Relaxed surfaces of VFe6Ge (P4/mmm)

Miller indices refer to the conventional cell with roughly a = 4.0 Å, c = 5.8 Å. A slab's termination, or an adsorbate's site, needn't be the most stable one. Unless it was free, the lattice is the bulk crystal's, which may come from another functional.

A (112) slab (30 Fe, 5 Ge and 5 V atoms, net moment 66.2 μB), relaxed in r2SCAN:
40
Lattice="5.7794 0 0 0 8.156 0 0 0 22.7444" pbc="T T F"
Ge 2.89 2.091 7.114
Fe 1.494 0.019 7.288
Fe 4.285 0.019 7.288
Fe 0 2.019 7.308
Fe 1.406 4.105 7.296
Fe 4.373 4.105 7.296
V 2.89 6.138 7.317
Fe 0 6.194 7.415
Fe 1.458 2.038 9.314
Fe 4.321 2.038 9.314
V 0 4.064 9.321
Fe 2.89 4.057 9.327
Fe 1.457 6.091 9.33
Fe 4.323 6.091 9.33
Ge 0 8.152 9.339
Fe 2.89 8.153 9.344
Fe 0 2.013 11.372
V 2.89 2.013 11.372
Fe 1.447 4.03 11.355
Fe 4.332 4.03 11.355
Fe 0 6.091 11.372
Ge 2.89 6.091 11.372
Fe 1.447 8.152 11.39
Fe 4.332 8.152 11.39
Fe 1.458 1.988 13.431
Fe 4.321 1.988 13.431
Ge 0 4.03 13.405
Fe 2.89 4.029 13.4
Fe 1.457 6.091 13.414
Fe 4.323 6.091 13.414
V 0 8.118 13.423
Fe 2.89 8.125 13.417
Fe 0 5.988 15.329
Fe 0 2.007 15.436
V 2.89 6.044 15.428
Fe 1.406 8.077 15.449
Fe 4.373 8.077 15.449
Fe 1.494 4.007 15.457
Fe 4.285 4.007 15.457
Ge 2.89 1.935 15.63

A (112) slab with CO2H added as an adsorbate (1 C, 60 Fe, 10 Ge, 1 H, 2 O and 10 V atoms, net moment 133 μB), relaxed in r2SCAN with the first 48 atoms held:
84
Lattice="5.7794 8.156 0 -5.7794 8.156 0 0 0 22.7444" pbc="T T F"
Ge -2.89 10.247 5.864
Ge 2.89 10.247 5.864
Fe -1.406 4.105 6.046
Fe 1.406 4.105 6.046
Fe -4.285 8.175 6.038
Fe -1.494 8.175 6.038
Fe 1.494 8.175 6.038
Fe 4.285 8.175 6.038
Fe -1.406 12.261 6.046
Fe 1.406 12.261 6.046
Fe 0 2.019 6.058
V -2.89 6.138 6.067
V 2.89 6.138 6.067
Fe 0 10.175 6.058
Fe 0 6.194 6.165
Fe 0 14.35 6.165
V 0 4.064 8.071
Fe -1.457 6.091 8.08
Fe 1.457 6.091 8.08
Fe -2.89 8.153 8.094
Ge 0 8.152 8.089
Fe 2.89 8.153 8.094
Fe -4.321 10.194 8.064
Fe -1.458 10.194 8.064
Fe 1.458 10.194 8.064
Fe 4.321 10.194 8.064
Fe -2.89 12.213 8.077
V 0 12.22 8.071
Fe 2.89 12.213 8.077
Fe -1.457 14.247 8.08
Fe 1.457 14.247 8.08
Ge 0 16.308 8.089
Fe 0 2.013 10.122
Fe -1.447 4.03 10.105
Fe 1.447 4.03 10.105
Ge -2.89 6.091 10.122
Fe 0 6.091 10.122
Ge 2.89 6.091 10.122
Fe -4.332 8.152 10.14
Fe -1.447 8.152 10.14
Fe 1.447 8.152 10.14
Fe 4.332 8.152 10.14
V -2.89 10.169 10.122
Fe 0 10.169 10.122
V 2.89 10.169 10.122
Fe -1.447 12.186 10.105
Fe 1.447 12.186 10.105
Fe 0 14.247 10.122
Ge -0.007 4.065 12.145
Fe -2.884 12.179 12.147
Fe -1.472 6.111 12.183
Fe 1.468 6.099 12.159
Fe -2.881 8.117 12.197
V 0.011 8.112 12.183
Fe 2.89 8.127 12.157
Fe -1.458 10.128 12.179
Fe -4.335 10.154 12.173
Fe 1.467 10.15 12.177
Fe 4.323 10.155 12.171
Ge -0.009 12.178 12.164
Fe 2.904 12.199 12.151
Fe -1.457 14.242 12.164
Fe 1.456 14.242 12.173
V -0.008 16.273 12.166
Fe 0.021 5.991 14.12
Fe -0.012 14.127 14.071
Fe -0.044 2.015 14.163
Fe 1.48 3.986 14.194
V -2.921 6.008 14.248
V 2.857 6.035 14.16
Fe -4.462 8.106 14.167
Fe 1.448 8.106 14.2
Fe 4.343 8.079 14.184
Fe 0.01 10.178 14.156
Fe -1.518 12.151 14.222
Fe 1.518 12.178 14.187
Fe -1.46 4.059 14.258
Fe -1.327 8.096 14.32
Ge -2.891 10.065 14.336
Ge 2.921 10.132 14.387
C -0.963 6.23 15.762
O -2.099 6.895 15.855
H 0.36 5.46 16.826
O -0.474 5.932 16.969

A (112) slab with CO2H added as an adsorbate (1 C, 60 Fe, 10 Ge, 1 H, 2 O and 10 V atoms, net moment 133 μB), relaxed in r2SCAN with the first 48 atoms held:
84
Lattice="5.7794 8.156 0 -5.7794 8.156 0 0 0 22.7444" pbc="T T F"
Ge -2.89 10.247 5.864
Ge 2.89 10.247 5.864
Fe -1.406 4.105 6.046
Fe 1.406 4.105 6.046
Fe -4.285 8.175 6.038
Fe -1.494 8.175 6.038
Fe 1.494 8.175 6.038
Fe 4.285 8.175 6.038
Fe -1.406 12.261 6.046
Fe 1.406 12.261 6.046
Fe 0 2.019 6.058
V -2.89 6.138 6.067
V 2.89 6.138 6.067
Fe 0 10.175 6.058
Fe 0 6.194 6.165
Fe 0 14.35 6.165
V 0 4.064 8.071
Fe -1.457 6.091 8.08
Fe 1.457 6.091 8.08
Fe -2.89 8.153 8.094
Ge 0 8.152 8.089
Fe 2.89 8.153 8.094
Fe -4.321 10.194 8.064
Fe -1.458 10.194 8.064
Fe 1.458 10.194 8.064
Fe 4.321 10.194 8.064
Fe -2.89 12.213 8.077
V 0 12.22 8.071
Fe 2.89 12.213 8.077
Fe -1.457 14.247 8.08
Fe 1.457 14.247 8.08
Ge 0 16.308 8.089
Fe 0 2.013 10.122
Fe -1.447 4.03 10.105
Fe 1.447 4.03 10.105
Ge -2.89 6.091 10.122
Fe 0 6.091 10.122
Ge 2.89 6.091 10.122
Fe -4.332 8.152 10.14
Fe -1.447 8.152 10.14
Fe 1.447 8.152 10.14
Fe 4.332 8.152 10.14
V -2.89 10.169 10.122
Fe 0 10.169 10.122
V 2.89 10.169 10.122
Fe -1.447 12.186 10.105
Fe 1.447 12.186 10.105
Fe 0 14.247 10.122
Ge -0.008 4.063 12.15
Fe -2.883 12.176 12.148
Fe -1.472 6.11 12.18
Fe 1.473 6.097 12.156
Fe -2.88 8.115 12.196
V 0.012 8.109 12.183
Fe 2.891 8.128 12.156
Fe -1.457 10.125 12.179
Fe 1.468 10.149 12.177
Fe -4.333 10.153 12.177
Fe 4.322 10.155 12.171
Ge -0.01 12.175 12.162
Fe 2.903 12.2 12.153
Fe -1.458 14.241 12.165
Fe 1.452 14.24 12.169
V -0.009 16.272 12.165
Fe 0.026 5.977 14.104
Fe -0.011 14.127 14.072
Fe -0.047 2.01 14.162
Fe 1.484 3.978 14.202
V -2.932 6.008 14.244
V 2.862 6.034 14.157
Fe -4.459 8.105 14.163
Fe 1.444 8.1 14.199
Fe 4.342 8.079 14.181
Fe 0.012 10.171 14.159
Fe -1.512 12.144 14.219
Fe 1.512 12.175 14.186
Fe -1.461 4.067 14.272
Fe -1.32 8.078 14.331
Ge -2.881 10.055 14.34
Ge 2.922 10.134 14.386
C -0.976 6.085 15.749
O -2.062 6.853 15.854
O -0.515 5.663 16.933
H -1.085 6.041 17.625

A (112) slab with CO2H added as an adsorbate (1 C, 60 Fe, 10 Ge, 1 H, 2 O and 10 V atoms, net moment 133.1 μB), relaxed in r2SCAN with the first 48 atoms held:
84
Lattice="5.7794 8.156 0 -5.7794 8.156 0 0 0 22.7444" pbc="T T F"
Ge -2.89 10.247 5.864
Ge 2.89 10.247 5.864
Fe -1.406 4.105 6.046
Fe 1.406 4.105 6.046
Fe -4.285 8.175 6.038
Fe -1.494 8.175 6.038
Fe 1.494 8.175 6.038
Fe 4.285 8.175 6.038
Fe -1.406 12.261 6.046
Fe 1.406 12.261 6.046
Fe 0 2.019 6.058
V -2.89 6.138 6.067
V 2.89 6.138 6.067
Fe 0 10.175 6.058
Fe 0 6.194 6.165
Fe 0 14.35 6.165
V 0 4.064 8.071
Fe -1.457 6.091 8.08
Fe 1.457 6.091 8.08
Fe -2.89 8.153 8.094
Ge 0 8.152 8.089
Fe 2.89 8.153 8.094
Fe -4.321 10.194 8.064
Fe -1.458 10.194 8.064
Fe 1.458 10.194 8.064
Fe 4.321 10.194 8.064
Fe -2.89 12.213 8.077
V 0 12.22 8.071
Fe 2.89 12.213 8.077
Fe -1.457 14.247 8.08
Fe 1.457 14.247 8.08
Ge 0 16.308 8.089
Fe 0 2.013 10.122
Fe -1.447 4.03 10.105
Fe 1.447 4.03 10.105
Ge -2.89 6.091 10.122
Fe 0 6.091 10.122
Ge 2.89 6.091 10.122
Fe -4.332 8.152 10.14
Fe -1.447 8.152 10.14
Fe 1.447 8.152 10.14
Fe 4.332 8.152 10.14
V -2.89 10.169 10.122
Fe 0 10.169 10.122
V 2.89 10.169 10.122
Fe -1.447 12.186 10.105
Fe 1.447 12.186 10.105
Fe 0 14.247 10.122
Ge -0.016 4.037 12.135
Fe 2.906 12.196 12.129
Fe -1.461 6.108 12.159
Fe 1.463 6.085 12.177
Fe 4.308 6.095 12.194
Fe -2.891 8.138 12.16
V 0.002 8.119 12.16
Fe 2.889 8.114 12.163
Fe -4.333 10.149 12.156
Fe -1.45 10.143 12.18
Fe 4.312 10.145 12.174
Fe 1.469 10.158 12.16
Fe -2.875 12.194 12.207
Ge -0.043 12.192 12.186
Fe 1.457 14.245 12.152
V 0.002 16.276 12.159
Fe -0.022 6.008 14.068
Fe 0.048 10.147 14.145
Fe 1.538 12.169 14.145
Fe 0.033 14.182 14.053
Fe -0.017 2.014 14.167
Fe -1.498 4.008 14.2
Fe 1.433 4.018 14.186
V -2.881 6.078 14.164
Fe -4.379 8.098 14.201
Fe -1.413 8.11 14.2
Fe 1.406 8.074 14.172
Fe 4.391 8.103 14.173
V 2.881 6.098 14.331
Ge -2.914 10.122 14.295
Ge 2.885 10.086 14.394
Fe -1.39 12.182 14.425
O 2.959 5.949 16.335
O -1.387 12.397 16.367
C -2.089 13.275 16.935
H -2.062 13.315 18.03

A (112) slab with CO2H added as an adsorbate (1 C, 60 Fe, 10 Ge, 1 H, 2 O and 10 V atoms, net moment 133.2 μB), relaxed in r2SCAN with the first 48 atoms held:
84
Lattice="5.7794 8.156 0 -5.7794 8.156 0 0 0 22.7444" pbc="T T F"
Ge -2.89 10.247 5.864
Ge 2.89 10.247 5.864
Fe -1.406 4.105 6.046
Fe 1.406 4.105 6.046
Fe -4.285 8.175 6.038
Fe -1.494 8.175 6.038
Fe 1.494 8.175 6.038
Fe 4.285 8.175 6.038
Fe -1.406 12.261 6.046
Fe 1.406 12.261 6.046
Fe 0 2.019 6.058
V -2.89 6.138 6.067
V 2.89 6.138 6.067
Fe 0 10.175 6.058
Fe 0 6.194 6.165
Fe 0 14.35 6.165
V 0 4.064 8.071
Fe -1.457 6.091 8.08
Fe 1.457 6.091 8.08
Fe -2.89 8.153 8.094
Ge 0 8.152 8.089
Fe 2.89 8.153 8.094
Fe -4.321 10.194 8.064
Fe -1.458 10.194 8.064
Fe 1.458 10.194 8.064
Fe 4.321 10.194 8.064
Fe -2.89 12.213 8.077
V 0 12.22 8.071
Fe 2.89 12.213 8.077
Fe -1.457 14.247 8.08
Fe 1.457 14.247 8.08
Ge 0 16.308 8.089
Fe 0 2.013 10.122
Fe -1.447 4.03 10.105
Fe 1.447 4.03 10.105
Ge -2.89 6.091 10.122
Fe 0 6.091 10.122
Ge 2.89 6.091 10.122
Fe -4.332 8.152 10.14
Fe -1.447 8.152 10.14
Fe 1.447 8.152 10.14
Fe 4.332 8.152 10.14
V -2.89 10.169 10.122
Fe 0 10.169 10.122
V 2.89 10.169 10.122
Fe -1.447 12.186 10.105
Fe 1.447 12.186 10.105
Fe 0 14.247 10.122
Fe 2.901 8.122 12.147
Fe -2.855 12.187 12.12
Ge -0.001 12.173 12.139
Fe -1.446 14.248 12.148
Fe 1.443 14.243 12.142
Ge -0.039 4.047 12.205
Fe -1.47 6.102 12.232
Fe 1.463 6.081 12.164
Fe -2.885 8.116 12.187
V 0.012 8.1 12.183
Fe -1.456 10.123 12.168
Fe 1.462 10.135 12.173
Fe -4.315 10.164 12.183
Fe 4.313 10.155 12.162
Fe 2.889 12.194 12.182
V -0.005 16.286 12.156
Fe -0.007 14.15 14.048
Fe -0.067 2.031 14.136
Fe 1.612 3.9 14.146
Fe 0.167 5.985 14.153
V 2.942 6.039 14.151
V -3.02 6.065 14.195
Fe -4.453 8.144 14.165
Fe 1.476 8.089 14.19
Fe 4.365 8.088 14.193
Fe -0.003 10.121 14.162
Fe -1.46 12.133 14.197
Fe 1.451 12.141 14.203
Fe -1.308 8.003 14.282
Ge 2.916 10.124 14.35
Fe -1.535 4.081 14.361
Ge -2.799 10.015 14.381
O -0.57 5.085 15.814
O -2.153 6.751 15.824
C -1.788 5.499 16.113
H -2.26 5.047 16.982

A (112) slab (60 Fe, 10 Ge and 10 V atoms, net moment 133.1 μB), relaxed in r2SCAN with the first 48 atoms held:
80
Lattice="5.7794 8.156 0 -5.7794 8.156 0 0 0 22.7444" pbc="T T F"
Ge -2.89 10.247 5.864
Ge 2.89 10.247 5.864
Fe -1.406 4.105 6.046
Fe 1.406 4.105 6.046
Fe -4.285 8.175 6.038
Fe -1.494 8.175 6.038
Fe 1.494 8.175 6.038
Fe 4.285 8.175 6.038
Fe -1.406 12.261 6.046
Fe 1.406 12.261 6.046
Fe 0 2.019 6.058
V -2.89 6.138 6.067
V 2.89 6.138 6.067
Fe 0 10.175 6.058
Fe 0 6.194 6.165
Fe 0 14.35 6.165
V 0 4.064 8.071
Fe -1.457 6.091 8.08
Fe 1.457 6.091 8.08
Fe -2.89 8.153 8.094
Ge 0 8.152 8.089
Fe 2.89 8.153 8.094
Fe -4.321 10.194 8.064
Fe -1.458 10.194 8.064
Fe 1.458 10.194 8.064
Fe 4.321 10.194 8.064
Fe -2.89 12.213 8.077
V 0 12.22 8.071
Fe 2.89 12.213 8.077
Fe -1.457 14.247 8.08
Fe 1.457 14.247 8.08
Ge 0 16.308 8.089
Fe 0 2.013 10.122
Fe -1.447 4.03 10.105
Fe 1.447 4.03 10.105
Ge -2.89 6.091 10.122
Fe 0 6.091 10.122
Ge 2.89 6.091 10.122
Fe -4.332 8.152 10.14
Fe -1.447 8.152 10.14
Fe 1.447 8.152 10.14
Fe 4.332 8.152 10.14
V -2.89 10.169 10.122
Fe 0 10.169 10.122
V 2.89 10.169 10.122
Fe -1.447 12.186 10.105
Fe 1.447 12.186 10.105
Fe 0 14.247 10.122
Fe 2.889 12.184 12.148
Ge 0.004 4.025 12.156
Fe -1.457 6.088 12.164
Fe 1.459 6.087 12.164
Fe -2.889 8.123 12.167
V 0 8.115 12.172
Fe 2.889 8.12 12.164
Fe -4.32 10.139 12.187
Fe -1.458 10.141 12.186
Fe 1.461 10.141 12.182
Fe 4.316 10.142 12.183
Fe -2.89 12.18 12.153
Ge 0.001 12.183 12.152
Fe -1.458 14.244 12.166
Fe 1.457 14.246 12.164
V 0 16.273 12.173
Fe 0.002 5.982 14.073
Fe 0.003 14.144 14.079
Fe -0.003 2.004 14.19
Fe -1.496 4.006 14.2
Fe 1.494 4.005 14.213
V -2.888 6.047 14.176
V 2.893 6.037 14.176
Fe -4.372 8.076 14.197
Fe -1.4 8.074 14.199
Fe 1.409 8.07 14.197
Fe 4.368 8.07 14.2
Fe 0.01 10.16 14.191
Fe -1.484 12.16 14.202
Fe 1.494 12.164 14.204
Ge -2.884 10.092 14.395
Ge 2.89 10.089 14.392
